Relaxed structures: Cmcm TiSi2(021) on Fm-3m InTe(111)

5 cells of TiSi2(021) on 8 of InTe(111), with [5-12] along [2-31]; the film is strained by −0.5% and −0.6% in the plane and +0.4% along its normal. The learned potential PET-MAD placed the film on the substrate, for up to three pairs of terminations. DFT then relaxed up to 6 Å on each side of the interface, with the rest of the substrate held and the rest of the film rigid, and the same atoms of each slab alone.

The interface (32 In, 80 Si, 32 Te and 40 Ti atoms), relaxed in r2SCAN+rVV10:
184
Lattice="-2.1911 11.3855 0 -10.9557 -3.7952 0 0 0 40.32" pbc="T T F"
Te -8.767 -2.545 7.331
Te -10.958 1.25 7.331
Te -6.576 1.25 7.331
Te -2.194 1.25 7.331
Te -8.767 5.045 7.331
Te -4.385 5.045 7.331
Te -6.576 8.841 7.331
Te -2.194 8.841 7.331
In -8.765 -0.016 8.712
In -4.383 -0.016 8.712
In -10.956 3.779 8.712
In -6.574 3.779 8.712
In -2.191 3.779 8.712
In -8.765 7.574 8.712
In -4.383 7.574 8.712
In -2.191 11.369 8.712
Te -10.957 -1.262 10.808
Te -6.575 -1.262 10.808
Te -8.766 2.534 10.808
Te -4.384 2.534 10.808
Te -10.957 6.329 10.808
Te -6.575 6.329 10.808
Te -2.193 6.329 10.808
Te -4.384 10.124 10.808
In -8.764 -2.53 12.473
In -10.956 1.265 12.473
In -6.573 1.265 12.473
In -2.191 1.265 12.473
In -8.764 5.06 12.473
In -4.382 5.06 12.473
In -6.573 8.855 12.473
In -2.191 8.855 12.473
Te -8.764 0 14.262
Te -4.382 0 14.262
Te 0 0 14.262
Te -10.956 3.795 14.262
Te -6.573 3.795 14.262
Te -2.191 3.795 14.262
Te -8.764 7.59 14.262
Te -4.382 7.59 14.262
In -6.477 -1.324 16.052
In -11.01 -1.211 16.099
In -8.823 2.542 16.096
In -4.348 2.545 16.078
In -10.96 6.267 16.089
In -6.525 6.317 16.071
In -2.184 6.318 16.091
In -4.355 10.077 16.081
Te -8.777 -2.464 17.823
Te -6.654 1.206 17.842
Te -2.255 1.171 17.945
Te -11.021 1.319 17.992
Te -4.467 5.023 18.025
Te -8.71 5.143 17.953
Te -6.603 8.844 17.995
Te -2.218 8.921 18.037
In -8.716 -0.064 19.567
In -4.568 -0.093 19.639
In -2.235 3.587 19.594
In -10.798 4.009 19.634
In -12.926 7.621 19.647
In -8.837 7.766 19.639
In -6.455 3.54 19.683
In -3.824 7.203 20.063
Si -11.17 -0.774 21.243
Si -6.087 8.471 21.236
Si -2.112 0.12 21.289
Si -9.425 2.317 21.253
Si -7.855 5.407 21.283
Si -6.774 -1.249 21.588
Si -10.767 7.019 21.63
Si -4.983 1.863 21.651
Si -3.267 4.893 21.739
Si -1.587 7.785 21.745
Ti -10.744 -3.058 22.414
Ti -8.976 0.016 22.383
Ti -7.205 3.072 22.42
Ti -5.485 6.091 22.435
Ti -3.729 9.126 22.444
Ti -4.3 -0.656 22.531
Ti -8.251 7.684 22.527
Ti -11.755 1.613 22.63
Ti -2.551 2.394 22.586
Ti -10.021 4.638 22.571
Si -8.297 -2.421 23.117
Si -6.53 0.642 23.125
Si -4.79 3.695 23.201
Si -12.26 5.928 23.188
Si -3.063 6.712 23.309
Si -11.057 -0.824 23.581
Si -1.865 -0.057 23.611
Si -9.293 2.231 23.589
Si -7.555 5.269 23.607
Si -5.808 8.3 23.59
Si -3.771 1.052 24.422
Si -11.209 3.322 24.439
Si -2.005 4.081 24.439
Si -9.467 6.367 24.419
Si -7.717 9.403 24.406
Si -8.168 -0.456 24.806
Si -6.42 2.581 24.822
Si -12.113 7.895 24.819
Si -4.68 5.615 24.852
Si -2.916 8.667 24.852
Ti -10.407 0.835 25.463
Ti -1.207 1.597 25.467
Ti -8.658 3.873 25.468
Ti -6.903 6.909 25.469
Ti -5.151 9.944 25.47
Ti -5.779 0.186 25.747
Ti -9.721 8.538 25.746
Ti -4.023 3.222 25.766
Ti -11.472 5.5 25.763
Ti -2.27 6.258 25.784
Si -9.752 -1.561 26.374
Si -8.004 1.468 26.375
Si -6.26 4.502 26.391
Si -4.502 7.548 26.399
Si -2.743 10.592 26.389
Si -3.255 0.752 26.769
Si -10.705 3.029 26.769
Si -1.502 3.788 26.769
Si -8.952 6.066 26.769
Si -7.199 9.102 26.769
Si -6.923 -1.174 27.615
Si -5.17 1.862 27.615
Si -3.417 4.898 27.615
Si -10.867 7.175 27.615
Si -1.665 7.934 27.615
Si -9.619 0.384 27.976
Si -0.417 1.143 27.976
Si -7.866 3.42 27.976
Si -6.113 6.456 27.976
Si -4.361 9.492 27.976
Ti -4.374 -0.624 28.6
Ti -11.824 1.653 28.6
Ti -2.621 2.412 28.6
Ti -10.071 4.689 28.6
Ti -8.318 7.725 28.6
Ti -8.97 -2.019 28.869
Ti -7.217 1.017 28.869
Ti -5.464 4.053 28.869
Ti -3.711 7.089 28.869
Ti -1.958 10.126 28.869
Si -11.176 -0.741 29.538
Si -1.974 0.018 29.538
Si -9.424 2.295 29.538
Si -7.671 5.331 29.538
Si -5.918 8.367 29.538
Si -6.365 -1.499 29.939
Si -4.612 1.537 29.939
Si -12.062 3.814 29.939
Si -2.86 4.574 29.939
Si -10.309 6.851 29.939
Si -10.049 -3.419 30.739
Si -8.296 -0.383 30.739
Si -6.543 2.653 30.739
Si -4.79 5.689 30.739
Si -3.037 8.725 30.739
Si -3.603 -1.066 31.166
Si -11.053 1.211 31.166
Si -1.85 1.97 31.166
Si -9.3 4.247 31.166
Si -7.547 7.283 31.166
Ti -5.833 0.219 31.768
Ti -4.08 3.255 31.768
Ti -11.53 5.532 31.768
Ti -2.327 6.292 31.768
Ti -9.777 8.569 31.768
Ti -10.372 -1.207 31.997
Ti -8.62 1.83 31.997
Ti -6.867 4.866 31.997
Ti -5.114 7.902 31.997
Ti -3.361 10.938 31.997
Si -3.348 0.811 32.69
Si -10.798 3.088 32.69
Si -1.595 3.847 32.69
Si -9.045 6.124 32.69
Si -7.292 9.161 32.69
Si -8.103 -0.491 33.051
Si -6.35 2.545 33.051
Si -4.597 5.581 33.051
Si -12.047 7.858 33.051
Si -2.845 8.617 33.051

The strained slab of Cmcm TiSi2(021) alone (80 Si and 40 Ti atoms), relaxed in r2SCAN+rVV10:
120
Lattice="-2.1911 11.3855 0 -10.9557 -3.7952 0 0 0 25.6" pbc="T T F"
Si -11.265 -0.707 6.916
Si -2.062 0.052 6.916
Si -9.512 2.329 6.916
Si -7.759 5.365 6.916
Si -6.006 8.401 6.916
Si -6.784 -1.27 7.213
Si -5.031 1.766 7.213
Si -3.278 4.802 7.213
Si -10.728 7.08 7.213
Si -1.525 7.838 7.213
Ti -10.713 -3.05 7.952
Ti -8.961 -0.014 7.952
Ti -7.208 3.023 7.952
Ti -5.455 6.059 7.952
Ti -3.702 9.095 7.952
Ti -4.28 -0.692 8.219
Ti -11.73 1.586 8.219
Ti -2.527 2.345 8.219
Ti -9.977 4.622 8.219
Ti -8.224 7.658 8.219
Si -8.27 -2.436 8.751
Si -6.517 0.6 8.751
Si -4.764 3.636 8.751
Si -12.214 5.913 8.751
Si -3.011 6.672 8.751
Si -11.053 -0.83 9.22
Si -1.85 -0.071 9.22
Si -9.3 2.206 9.22
Si -7.547 5.242 9.22
Si -5.794 8.278 9.22
Si -3.772 1.039 10.034
Si -11.221 3.316 10.034
Si -2.019 4.075 10.034
Si -9.469 6.352 10.034
Si -7.715 9.388 10.034
Si -8.155 -0.478 10.415
Si -6.402 2.558 10.416
Si -4.649 5.594 10.415
Si -12.099 7.871 10.415
Si -2.896 8.63 10.415
Ti -10.39 0.811 11.086
Ti -1.187 1.57 11.086
Ti -8.637 3.847 11.086
Ti -6.884 6.883 11.086
Ti -5.131 9.92 11.086
Ti -5.765 0.166 11.377
Ti -4.012 3.202 11.377
Ti -11.462 5.479 11.377
Ti -2.259 6.238 11.377
Ti -9.709 8.515 11.377
Si -9.733 -1.591 11.984
Si -7.98 1.445 11.984
Si -6.227 4.481 11.984
Si -4.474 7.518 11.984
Si -2.722 10.554 11.984
Si -3.238 0.729 12.379
Si -10.688 3.006 12.379
Si -1.485 3.765 12.379
Si -8.935 6.042 12.379
Si -7.182 9.078 12.379
Si -6.906 -1.198 13.224
Si -5.153 1.838 13.224
Si -3.401 4.874 13.224
Si -10.85 7.152 13.224
Si -1.648 7.911 13.224
Si -9.602 0.36 13.585
Si -0.4 1.119 13.585
Si -7.849 3.396 13.585
Si -6.096 6.432 13.585
Si -4.344 9.468 13.585
Ti -4.357 -0.648 14.21
Ti -11.807 1.629 14.21
Ti -2.604 2.388 14.21
Ti -10.054 4.665 14.21
Ti -8.301 7.701 14.21
Ti -8.953 -2.043 14.479
Ti -7.2 0.993 14.479
Ti -5.447 4.03 14.479
Ti -12.897 6.307 14.479
Ti -3.694 7.066 14.479
Si -11.159 -0.765 15.147
Si -1.957 -0.006 15.147
Si -9.407 2.271 15.147
Si -7.654 5.307 15.147
Si -5.901 8.344 15.147
Si -6.348 -1.523 15.549
Si -4.596 1.514 15.549
Si -12.045 3.791 15.549
Si -2.843 4.55 15.549
Si -10.293 6.827 15.549
Si -10.032 -3.443 16.348
Si -8.279 -0.407 16.348
Si -6.526 2.629 16.348
Si -4.773 5.665 16.348
Si -3.02 8.702 16.348
Si -3.586 -1.09 16.776
Si -11.036 1.187 16.776
Si -1.833 1.946 16.776
Si -9.283 4.223 16.776
Si -7.53 7.26 16.776
Ti -5.816 0.195 17.377
Ti -4.063 3.232 17.377
Ti -11.513 5.509 17.377
Ti -2.31 6.268 17.377
Ti -9.76 8.545 17.377
Ti -10.356 -1.23 17.607
Ti -8.603 1.806 17.607
Ti -6.85 4.842 17.607
Ti -5.097 7.878 17.607
Ti -3.344 10.914 17.607
Si -3.331 0.787 18.3
Si -10.781 3.064 18.3
Si -1.578 3.823 18.3
Si -9.028 6.101 18.3
Si -7.275 9.137 18.3
Si -8.086 -0.515 18.66
Si -6.333 2.521 18.66
Si -4.58 5.557 18.66
Si -12.03 7.835 18.66
Si -2.828 8.594 18.66

The interface (32 In, 80 Si, 32 Te and 40 Ti atoms), relaxed in r2SCAN+rVV10:
184
Lattice="-2.1911 11.3855 0 -10.9557 -3.7952 0 0 0 40.32" pbc="T T F"
In -10.949 -1.264 6.996
In -6.567 -1.264 6.996
In -8.758 2.531 6.996
In -4.376 2.531 6.996
In -10.949 6.326 6.996
In -6.567 6.326 6.996
In -2.185 6.326 6.996
In -4.376 10.121 6.996
Te -8.764 -2.531 8.941
Te -10.955 1.264 8.941
Te -6.573 1.264 8.941
Te -2.19 1.264 8.941
Te -8.764 5.059 8.941
Te -4.381 5.06 8.941
Te -6.573 8.855 8.941
Te -2.19 8.855 8.941
In -8.763 -0.003 10.742
In -4.38 -0.003 10.742
In -10.954 3.793 10.742
In -6.572 3.793 10.742
In -2.189 3.793 10.742
In -13.145 7.588 10.742
In -8.763 7.588 10.742
In -4.38 7.588 10.742
Te -10.956 -1.265 12.568
Te -6.573 -1.265 12.568
Te -8.764 2.53 12.568
Te -4.382 2.53 12.568
Te -10.956 6.325 12.568
Te -6.573 6.325 12.568
Te -2.191 6.325 12.568
Te -4.382 10.12 12.568
In -8.764 -2.53 14.357
In -10.956 1.265 14.357
In -6.573 1.265 14.357
In -2.191 1.265 14.357
In -8.764 5.06 14.357
In -4.382 5.06 14.357
In -6.573 8.855 14.357
In -2.191 8.855 14.357
Te -4.368 -0.017 16.12
Te -0.022 0.011 16.141
Te -4.402 7.6 16.135
Te -2.209 3.723 16.185
Te -10.988 3.818 16.237
Te -8.707 7.628 16.178
Te -8.735 -0.007 16.257
Te -6.557 3.769 16.25
In -11.015 6.4 17.929
In -2.281 6.352 17.924
In -4.339 10.093 17.9
In -10.983 -1.262 17.953
In -6.466 -1.272 18
In -4.335 2.423 17.985
In -8.845 2.578 18
In -6.58 6.338 17.95
Te -2.219 8.881 19.603
Te -2.104 1.021 20.003
Te -11.261 1.192 19.985
Te -8.838 5.375 19.977
Te -6.281 8.862 20.032
Te -8.664 -1.988 20.288
Te -6.777 1.324 20.275
Te -4.856 4.606 20.295
Si -4.941 0.263 21.58
Si -3.135 3.323 21.59
Si -10.887 5.747 21.644
Si -1.733 6.476 21.647
Si -8.89 8.568 21.601
Si -0.503 1.76 22.038
Si -6.203 7.063 22.044
Si -4.461 10.097 21.97
Si -9.692 1.04 22.101
Si -8.004 3.992 22.084
Ti -7.545 -0.287 22.576
Ti -5.766 2.799 22.573
Ti -2.239 8.826 22.563
Ti -3.98 5.813 22.715
Ti -11.452 8.037 22.711
Ti -2.963 1.118 22.935
Ti -1.18 4.188 22.944
Ti -8.647 6.437 22.943
Ti -6.893 9.505 22.942
Ti -10.429 3.429 23.005
Si -9.913 -0.903 23.541
Si -0.718 -0.152 23.474
Si -6.424 5.151 23.537
Si -4.662 8.205 23.483
Si -8.146 2.118 23.581
Si -7.219 -2.473 23.914
Si -5.477 0.575 23.885
Si -3.707 3.603 23.906
Si -11.156 5.86 23.961
Si -1.942 6.643 23.963
Si -3.565 -0.532 24.772
Si -10.988 1.732 24.793
Si -1.802 2.487 24.768
Si -9.235 4.766 24.791
Si -7.489 7.817 24.77
Si -10.082 -2.857 25.141
Si -8.317 0.177 25.133
Si -6.552 3.232 25.134
Si -4.812 6.274 25.142
Si -3.06 9.299 25.115
Ti -6.101 -1.09 25.783
Ti -4.347 1.944 25.781
Ti -11.781 4.213 25.814
Ti -2.588 4.972 25.796
Ti -10.035 7.255 25.797
Ti -10.714 -0.458 26.077
Ti -1.517 0.302 26.08
Ti -8.949 2.578 26.082
Ti -7.204 5.623 26.079
Ti -5.453 8.664 26.082
Si -8.494 -1.737 26.718
Si -6.734 1.3 26.72
Si -4.985 4.342 26.717
Si -12.439 6.615 26.713
Si -3.235 7.377 26.712
Si -4.045 -0.257 27.099
Si -11.495 2.021 27.099
Si -2.292 2.78 27.099
Si -9.742 5.057 27.099
Si -7.989 8.093 27.099
Si -9.576 0.917 27.945
Si -0.373 1.676 27.945
Si -7.823 3.953 27.945
Si -6.07 6.989 27.945
Si -4.317 10.025 27.945
Si -6.879 -0.639 28.306
Si -5.126 2.397 28.306
Si -12.576 4.674 28.306
Si -3.373 5.433 28.306
Si -10.823 7.71 28.306
Ti -2.925 1.122 28.93
Ti -10.374 3.399 28.93
Ti -1.172 4.158 28.93
Ti -8.621 6.436 28.93
Ti -6.869 9.472 28.93
Ti -9.284 -1.278 29.199
Ti -7.531 1.758 29.199
Ti -5.779 4.794 29.199
Ti -4.026 7.83 29.199
Ti -2.273 10.867 29.199
Si -5.321 0.486 29.868
Si -3.569 3.522 29.868
Si -11.018 5.799 29.868
Si -1.816 6.558 29.868
Si -9.265 8.835 29.868
Si -10.136 1.237 30.27
Si -0.933 1.997 30.27
Si -8.383 4.274 30.27
Si -6.63 7.31 30.27
Si -4.877 10.346 30.27
Si -9.958 -2.912 31.069
Si -8.205 0.124 31.069
Si -6.452 3.16 31.069
Si -4.699 6.196 31.069
Si -2.946 9.232 31.069
Si -5.446 -1.467 31.496
Si -3.693 1.569 31.496
Si -11.143 3.846 31.496
Si -1.94 4.606 31.496
Si -9.39 6.883 31.496
Ti -10.668 -0.478 32.098
Ti -1.465 0.281 32.098
Ti -8.915 2.558 32.098
Ti -7.162 5.594 32.098
Ti -5.409 8.63 32.098
Ti -7.88 -2.087 32.328
Ti -6.127 0.95 32.328
Ti -4.374 3.986 32.328
Ti -11.824 6.263 32.328
Ti -2.621 7.022 32.328
Si -3.947 -0.308 33.02
Si -11.397 1.969 33.02
Si -2.194 2.728 33.02
Si -9.644 5.005 33.02
Si -7.891 8.042 33.02
Si -10.147 -2.8 33.381
Si -8.394 0.236 33.381
Si -6.641 3.273 33.381
Si -4.889 6.309 33.381
Si -3.136 9.345 33.381
